Relaxed structures: Cmcm SnSe(111) on P63/mmc MoSe2(0001)

2 cells of SnSe(111) on 7 of MoSe2(0001), with [10-1] along [1-100]; the film is strained by −4.3% and −4.5% in the plane and +2.0% along its normal. The learned potential PET-MAD placed the film on the substrate, for up to three pairs of terminations. DFT then relaxed up to 6 Å on each side of the interface, with the rest of the substrate held and the rest of the film rigid, and the same atoms of each slab alone.

The interface (28 Mo, 88 Se and 32 Sn atoms), relaxed in r2SCAN+rVV10:
148
Lattice="0 5.733 0 -11.5849 -2.8665 0 0 0 60.48" pbc="T T F"
Se -9.925 -1.911 6.564
Se -11.58 0.955 6.564
Se -8.27 0.955 6.564
Se -4.96 0.955 6.564
Se -1.65 0.955 6.564
Se -6.615 3.822 6.564
Se -3.305 3.822 6.564
Mo -11.582 -0.956 8.219
Mo -8.272 -0.956 8.219
Mo -4.962 -0.956 8.219
Mo -9.927 1.91 8.219
Mo -6.617 1.91 8.219
Mo -3.307 1.91 8.219
Mo -1.652 4.777 8.219
Se -9.928 -1.912 9.868
Se -11.583 0.954 9.868
Se -8.273 0.954 9.868
Se -4.963 0.954 9.868
Se -1.653 0.954 9.868
Se -6.617 3.821 9.868
Se -3.308 3.821 9.868
Se -8.275 -0.956 13.153
Se -4.965 -0.956 13.153
Se -9.93 1.911 13.153
Se -6.62 1.911 13.153
Se -3.31 1.911 13.153
Se 0 1.911 13.153
Se -1.655 4.777 13.153
Mo -9.93 -1.911 14.812
Mo -8.275 0.955 14.812
Mo -4.965 0.956 14.812
Mo -1.655 0.956 14.812
Mo -6.62 3.822 14.812
Mo -3.31 3.822 14.812
Mo 0 3.822 14.812
Se -8.275 -0.956 16.471
Se -4.965 -0.956 16.471
Se -9.93 1.911 16.471
Se -6.62 1.911 16.471
Se -3.31 1.911 16.471
Se 0 1.911 16.471
Se -1.655 4.777 16.471
Se -9.93 -1.911 19.716
Se -8.275 0.955 19.716
Se -4.965 0.956 19.716
Se -1.655 0.956 19.716
Se -6.62 3.822 19.716
Se -3.31 3.822 19.716
Se 0 3.822 19.716
Mo -8.275 -0.956 21.375
Mo -4.965 -0.956 21.375
Mo -9.93 1.911 21.375
Mo -6.62 1.911 21.375
Mo -3.31 1.911 21.375
Mo 0 1.911 21.375
Mo -1.655 4.777 21.375
Se -9.93 -1.911 23.034
Se -8.275 0.955 23.034
Se -4.965 0.956 23.034
Se -1.655 0.956 23.034
Se -6.62 3.822 23.034
Se -3.31 3.822 23.034
Se 0 3.822 23.034
Se -11.584 -0.959 26.245
Se -8.271 -0.951 26.264
Se -4.97 -0.944 26.267
Se -9.926 1.912 26.252
Se -6.619 1.921 26.268
Se -3.314 1.923 26.269
Se -1.664 4.784 26.252
Mo -9.934 -1.907 27.912
Mo -8.275 0.962 27.92
Mo -4.971 0.964 27.926
Mo -1.645 0.959 27.909
Mo -6.619 3.828 27.925
Mo -3.311 3.843 27.922
Mo -0.006 3.817 27.896
Se -9.95 1.903 29.549
Se -8.283 -0.95 29.574
Se -11.583 -0.949 29.571
Se -4.97 -0.941 29.583
Se -6.623 1.92 29.592
Se -3.297 1.921 29.559
Se -1.641 4.785 29.571
Sn -9.482 -0.188 32.648
Sn -3.724 1.213 32.682
Se -3.445 4.107 32.721
Se -9.233 2.765 32.758
Se -6.853 -0.132 33.265
Se -1.079 1.249 33.253
Sn -0.888 4.151 33.422
Sn -6.679 2.703 33.466
Sn -10.088 2.719 35.424
Sn -4.297 4.117 35.395
Se -9.855 -0.124 35.493
Se -4.064 1.28 35.532
Sn -1.395 1.238 36.148
Se -1.708 4.13 36.129
Sn -7.193 -0.187 36.158
Se -7.506 2.712 36.174
Sn -10.753 -0.133 38.335
Sn -4.961 1.3 38.335
Se -10.529 2.699 38.559
Se -4.737 4.133 38.559
Se -8.192 -0.208 39.144
Se -2.399 1.225 39.144
Sn -7.951 2.595 39.303
Sn -2.158 4.028 39.303
Sn -11.463 2.716 41.3
Sn -5.671 4.15 41.3
Se -11.239 -0.184 41.523
Se -5.447 1.249 41.523
Se -8.902 2.641 42.108
Se -3.11 4.074 42.108
Sn -8.661 -0.289 42.267
Sn -2.868 1.145 42.267
Sn -6.381 1.266 44.264
Sn -0.589 2.699 44.264
Se -6.157 4.098 44.487
Se -0.364 5.532 44.487
Se -9.612 -0.243 45.072
Se -3.82 1.191 45.072
Sn -9.371 2.561 45.232
Sn -3.579 3.994 45.232
Sn -7.091 -1.617 47.228
Sn -1.299 -0.184 47.228
Se -6.867 1.215 47.452
Se -1.074 2.648 47.452
Se -10.322 2.607 48.036
Se -4.53 4.04 48.036
Sn -10.081 -0.323 48.196
Sn -4.289 1.111 48.196
Sn -7.887 1.154 50.428
Sn -2.095 2.588 50.428
Se -7.543 -1.773 50.457
Se -1.75 -0.34 50.457
Se -10.995 -0.369 51.064
Se -5.203 1.064 51.064
Sn -10.772 2.56 51.211
Sn -4.979 3.993 51.211
Sn -8.334 -1.74 53.15
Sn -2.542 -0.307 53.15
Se -8.175 1.085 53.289
Se -2.383 2.518 53.289
Sn -11.32 -0.274 53.872
Sn -5.528 1.159 53.872
Se -5.796 3.931 53.914
Se -0.004 5.365 53.914

The strained slab of Cmcm SnSe(111) alone (32 Se and 32 Sn atoms), relaxed in r2SCAN+rVV10:
64
Lattice="0 5.733 0 -11.5849 -2.8665 0 0 0 34.56" pbc="T T F"
Se -9.152 2.758 6.649
Se -3.36 4.192 6.649
Sn -9.407 -0.196 6.682
Sn -3.615 1.237 6.682
Se -6.78 -0.119 7.29
Se -0.988 1.314 7.29
Sn -6.627 2.684 7.473
Sn -0.835 4.118 7.473
Sn -10.047 2.716 9.327
Sn -4.254 4.149 9.327
Se -9.79 -0.128 9.495
Se -3.998 1.305 9.495
Se -7.476 2.715 10.143
Se -1.684 4.148 10.143
Sn -7.13 -0.186 10.184
Sn -1.337 1.248 10.184
Sn -10.698 -0.141 12.331
Sn -4.906 1.292 12.331
Se -10.474 2.691 12.555
Se -4.681 4.124 12.555
Se -8.137 -0.216 13.14
Se -2.344 1.217 13.14
Sn -7.896 2.587 13.299
Sn -2.103 4.02 13.299
Sn -11.408 2.708 15.296
Sn -5.616 4.142 15.296
Se -11.184 -0.192 15.519
Se -5.392 1.241 15.519
Se -8.847 2.633 16.104
Se -3.055 4.066 16.104
Sn -8.606 -0.297 16.264
Sn -2.813 1.136 16.264
Sn -6.326 1.258 18.26
Sn -0.534 2.691 18.26
Se -6.102 4.09 18.483
Se -0.309 5.524 18.483
Se -9.557 -0.251 19.068
Se -3.765 1.183 19.068
Sn -9.316 2.553 19.228
Sn -3.523 3.986 19.228
Sn -7.036 -1.625 21.224
Sn -1.244 -0.192 21.224
Se -6.812 1.207 21.448
Se -1.019 2.64 21.448
Se -10.267 2.599 22.032
Se -4.475 4.032 22.032
Sn -10.026 -0.331 22.192
Sn -4.234 1.102 22.192
Sn -7.832 1.146 24.424
Sn -2.04 2.58 24.424
Se -7.488 -1.781 24.453
Se -1.695 -0.348 24.453
Se -10.94 -0.377 25.06
Se -5.148 1.056 25.06
Sn -10.717 2.551 25.207
Sn -4.924 3.985 25.207
Sn -8.279 -1.748 27.146
Sn -2.486 -0.315 27.146
Se -8.12 1.076 27.285
Se -2.328 2.51 27.285
Sn -11.265 -0.282 27.868
Sn -5.473 1.151 27.868
Se -11.534 2.49 27.91
Se -5.741 3.923 27.91
